Relaxed structures: Pm-3m SrMnO3(100) on Fd-3m Si(100)

1 cell of SrMnO3(100) on 2 of Si(100), with [01-1] along [001]; the film is strained by +1.4% and +1.4% in the plane and −0.7% along its normal. The learned potential PET-MAD placed the film on the substrate, for up to three pairs of terminations. DFT then relaxed up to 6 Å on each side of the interface, with the rest of the substrate held and the rest of the film rigid, and the same atoms of each slab alone.

The interface (4 H, 12 Mn, 36 O, 34 Si and 12 Sr atoms), relaxed in r2SCAN+rVV10:
98
Lattice="3.8403 3.8403 0 -3.8403 3.8403 0 0 0 60.48" pbc="T T F"
H -1.918 5.5 7.236
H 1.923 5.5 7.236
H -1.926 3.691 8.386
H 1.915 3.691 8.386
Si -1.921 2.223 8.61
Si 1.92 2.223 8.61
Si -0.001 1.895 9.901
Si -0.001 5.736 9.901
Si 0 3.818 11.258
Si 0 7.658 11.258
Si -1.921 3.842 12.614
Si 1.92 3.842 12.614
Si -1.92 1.92 13.968
Si 1.92 1.92 13.968
Si 0 1.92 15.326
Si 0 5.76 15.326
Si 0 0 16.684
Si 0 3.84 16.684
Si -1.92 3.84 18.042
Si 1.92 3.84 18.042
Si -1.92 1.92 19.399
Si 1.92 1.92 19.399
Si 0 1.92 20.757
Si 0 5.76 20.757
Si 0 0 22.115
Si 0 3.84 22.115
Si -1.92 3.84 23.473
Si 1.92 3.84 23.473
Si -1.92 1.92 24.83
Si 1.92 1.92 24.83
Si 0 5.761 26.147
Si 0 1.92 26.239
Si 0.001 3.911 27.557
Si 0 7.611 27.558
Si -1.92 3.84 28.926
Si 1.92 3.841 28.925
Si -1.217 1.919 30.133
Si 1.216 1.922 30.133
O -1.806 1.92 31.698
O 1.803 1.921 31.698
Mn -1.922 3.84 32.204
Mn 1.918 3.84 32.212
O 0.002 3.901 32.204
O -0.005 7.62 32.205
O -1.922 3.837 34.147
O 1.918 3.837 34.148
Sr -0.002 1.918 34.153
Sr -0.002 5.759 34.164
Mn -1.923 3.838 36.01
O -0.001 3.835 36.007
Mn 1.917 3.838 36.012
O 3.838 3.84 36.006
O -1.921 5.758 35.983
O 1.917 5.757 35.983
Sr -0.002 1.917 37.892
O -1.922 3.837 37.892
O 1.918 3.837 37.892
Sr -0.002 5.757 37.892
Mn -1.922 3.837 39.773
O -0.002 3.837 39.773
Mn 1.918 3.837 39.773
O -1.922 5.757 39.773
O 1.918 5.757 39.773
O -0.002 7.678 39.773
Sr -0.002 1.917 41.653
O -1.922 3.837 41.653
O 1.918 3.837 41.653
Sr -0.002 5.757 41.653
Mn -1.922 3.837 43.534
O -0.002 3.837 43.534
Mn 1.918 3.837 43.534
O -1.922 5.757 43.534
O 1.918 5.757 43.534
O -0.002 7.678 43.534
Sr -0.002 1.917 45.415
O -1.922 3.837 45.415
O 1.918 3.837 45.415
Sr -0.002 5.757 45.415
Mn -1.922 3.837 47.295
O -0.002 3.837 47.295
Mn 1.918 3.837 47.295
O -1.922 5.757 47.295
O 1.918 5.757 47.295
O -0.002 7.678 47.295
Sr -0.005 1.916 49.16
O -1.922 3.838 49.182
O 1.919 3.838 49.182
Sr -0.005 5.758 49.159
Mn -1.923 3.838 51.091
O -0.002 3.836 51.053
Mn 1.917 3.838 51.091
O -1.922 5.758 51.054
O 1.919 5.758 51.054
O -0.002 7.676 51.054
Sr 0.001 1.919 52.797
Sr -0.001 5.759 52.797
O -1.922 3.836 52.947
O 1.916 3.835 52.948

The strained slab of Pm-3m SrMnO3(100) alone (12 Mn, 36 O and 12 Sr atoms), relaxed in r2SCAN+rVV10:
60
Lattice="3.8403 3.8403 0 -3.8403 3.8403 0 0 0 34.56" pbc="T T F"
O -1.908 1.99 6.99
O 1.952 1.983 6.986
O -3.776 3.869 6.987
O 0.07 3.855 6.99
Mn 1.831 3.746 7.091
Mn -2.014 3.751 7.091
Sr -0.035 1.897 8.771
Sr -0.023 5.725 8.771
O -1.876 3.885 8.868
O 1.965 3.884 8.868
O -1.923 1.936 10.733
O 1.926 1.935 10.737
O -3.825 3.846 10.737
O 0.016 3.836 10.734
Mn -1.966 3.796 10.753
Mn 1.876 3.794 10.753
Sr -0.012 1.907 12.604
O -1.933 3.827 12.604
O 1.908 3.827 12.604
Sr -0.012 5.747 12.604
O 1.908 1.907 14.485
Mn -1.933 3.827 14.485
O -0.012 3.827 14.485
Mn 1.908 3.827 14.485
O 3.828 3.827 14.485
O 1.908 5.748 14.485
Sr -0.012 1.907 16.365
O -1.933 3.827 16.365
O 1.908 3.827 16.365
Sr -0.012 5.747 16.365
O 1.908 1.907 18.246
Mn -1.933 3.827 18.246
O -0.012 3.827 18.246
Mn 1.908 3.827 18.246
O 3.828 3.827 18.246
O 1.908 5.748 18.246
Sr -0.012 1.907 20.126
O -1.933 3.827 20.126
O 1.908 3.827 20.126
Sr -0.012 5.747 20.126
O 1.908 1.907 22.007
Mn -1.933 3.827 22.007
O -0.012 3.827 22.007
Mn 1.908 3.827 22.007
O 3.828 3.827 22.007
O 1.908 5.748 22.007
Sr -0.015 1.906 23.872
O -1.932 3.828 23.893
O 1.909 3.829 23.893
Sr -0.015 5.748 23.87
O 1.908 1.908 25.765
Mn -1.933 3.828 25.803
O -0.012 3.826 25.764
Mn 1.907 3.828 25.803
O 1.908 5.748 25.766
O -0.012 7.666 25.765
Sr -0.009 1.91 27.509
Sr -0.011 5.749 27.509
O -1.932 3.826 27.659
O 1.906 3.825 27.66

The interface (4 H, 12 Mn, 36 O, 34 Si and 12 Sr atoms), relaxed in r2SCAN+rVV10:
98
Lattice="3.8403 3.8403 0 -3.8403 3.8403 0 0 0 60.48" pbc="T T F"
H -1.918 5.5 7.177
H 1.923 5.5 7.177
H -1.926 3.691 8.326
H 1.915 3.691 8.326
Si -1.921 2.223 8.55
Si 1.92 2.223 8.55
Si -0.001 1.895 9.841
Si -0.001 5.736 9.841
Si 0 3.818 11.198
Si 0 7.658 11.198
Si -1.921 3.842 12.554
Si 1.92 3.842 12.554
Si -1.92 1.92 13.909
Si 1.92 1.92 13.909
Si 0 1.92 15.266
Si 0 5.76 15.266
Si 0 0 16.624
Si 0 3.84 16.624
Si -1.92 3.84 17.982
Si 1.92 3.84 17.982
Si -1.92 1.92 19.34
Si 1.92 1.92 19.34
Si 0 1.92 20.697
Si 0 5.76 20.697
Si 0 0 22.055
Si 0 3.84 22.055
Si -1.92 3.84 23.413
Si 1.92 3.84 23.413
Si -1.92 1.92 24.771
Si 1.92 1.92 24.771
Si -0.001 5.76 26.089
Si 0.001 1.919 26.169
Si -0.002 3.899 27.492
Si -0.002 7.62 27.492
Si -1.923 3.839 28.864
Si 1.918 3.839 28.864
Si -1.308 1.919 30.149
Si 1.31 1.918 30.149
O -1.864 1.92 31.694
O 1.865 1.917 31.692
Sr -0.001 3.873 32.574
Sr 0 7.643 32.574
O -0.001 1.918 34.175
O -1.921 3.837 34.173
O 1.92 3.838 34.172
O 0 5.758 34.171
Mn -1.91 1.917 34.414
Mn 1.911 1.917 34.415
Sr -0.001 3.839 36.407
O -1.919 5.757 36.379
O 1.918 5.757 36.38
Sr 0 7.676 36.408
O 0 1.917 38.239
O -1.921 3.837 38.239
O 1.92 3.837 38.239
Mn -1.921 5.757 38.239
O 0 5.757 38.239
Mn 1.92 5.757 38.239
Sr 0 3.837 40.119
O -1.921 5.757 40.119
O 1.92 5.757 40.119
Sr 0 7.677 40.119
O 0 1.917 42
O -1.921 3.837 42
O 1.92 3.837 42
Mn -1.921 5.757 42
O 0 5.757 42
Mn 1.92 5.757 42
Sr 0 3.837 43.881
O -1.921 5.757 43.881
O 1.92 5.757 43.881
Sr 0 7.677 43.881
O 0 1.917 45.761
O -1.921 3.837 45.761
O 1.92 3.837 45.761
Mn -1.921 5.757 45.761
O 0 5.757 45.761
Mn 1.92 5.757 45.761
Sr 0 3.837 47.642
O -1.921 5.757 47.642
O 1.92 5.757 47.642
Sr 0 7.677 47.642
O 0.005 1.917 49.523
Mn 1.916 1.917 49.52
O -1.922 3.831 49.531
O 1.922 3.841 49.528
O -0.004 5.754 49.534
Mn 1.922 5.757 49.52
O -1.908 1.914 51.398
O 1.913 1.919 51.398
Sr -0.004 3.847 51.485
Sr -0.004 7.666 51.485
Mn -1.917 1.917 53.243
Mn 1.887 1.917 53.244
O -0.14 1.922 53.344
O 1.934 3.687 53.343
O -1.919 3.986 53.336
O 0.16 5.747 53.341

The strained slab of Pm-3m SrMnO3(100) alone (12 Mn, 36 O and 12 Sr atoms), relaxed in r2SCAN+rVV10:
60
Lattice="3.8403 3.8403 0 -3.8403 3.8403 0 0 0 34.56" pbc="T T F"
O -1.926 5.752 6.897
O 1.914 5.751 6.897
Sr -0.005 3.832 7.089
Sr -0.006 7.672 7.089
O -0.005 1.911 8.781
O -1.926 3.831 8.781
O 1.915 3.831 8.781
Mn -1.926 5.751 8.756
O -0.005 5.751 8.781
Mn 1.914 5.751 8.756
Sr -0.005 3.831 10.722
O -1.925 5.751 10.684
O 1.915 5.751 10.684
Sr -0.005 7.671 10.722
O -0.005 1.91 12.554
O -1.925 3.83 12.554
O 1.915 3.83 12.554
Mn -1.925 5.75 12.554
O -0.005 5.75 12.554
Mn 1.915 5.751 12.554
Sr -0.005 3.83 14.434
O -1.925 5.75 14.434
O 1.915 5.751 14.434
Sr -0.005 7.671 14.434
O -0.005 1.91 16.315
O -1.925 3.83 16.315
O 1.915 3.83 16.315
Mn -1.925 5.75 16.315
O -0.005 5.75 16.315
Mn 1.915 5.751 16.315
Sr -0.005 3.83 18.196
O -1.925 5.75 18.196
O 1.915 5.751 18.196
Sr -0.005 7.671 18.196
O -0.005 1.91 20.076
O -1.925 3.83 20.076
O 1.915 3.83 20.076
Mn -1.925 5.75 20.076
O -0.005 5.75 20.076
Mn 1.915 5.751 20.076
Sr -0.005 3.83 21.957
O -1.925 5.75 21.957
O 1.915 5.751 21.957
Sr -0.005 7.671 21.957
O 0.001 1.911 23.838
O -1.926 3.825 23.846
O 1.918 3.834 23.843
O -0.008 5.748 23.849
Mn -1.929 5.751 23.835
Mn 1.917 5.75 23.835
O 1.909 1.913 25.713
O 1.927 5.748 25.713
Sr -0.009 3.841 25.8
Sr -0.008 7.66 25.8
Mn 1.883 1.911 27.559
Mn 1.919 5.751 27.558
O -0.144 1.916 27.659
O 1.929 3.68 27.659
O -1.923 3.98 27.651
O 0.156 5.741 27.656
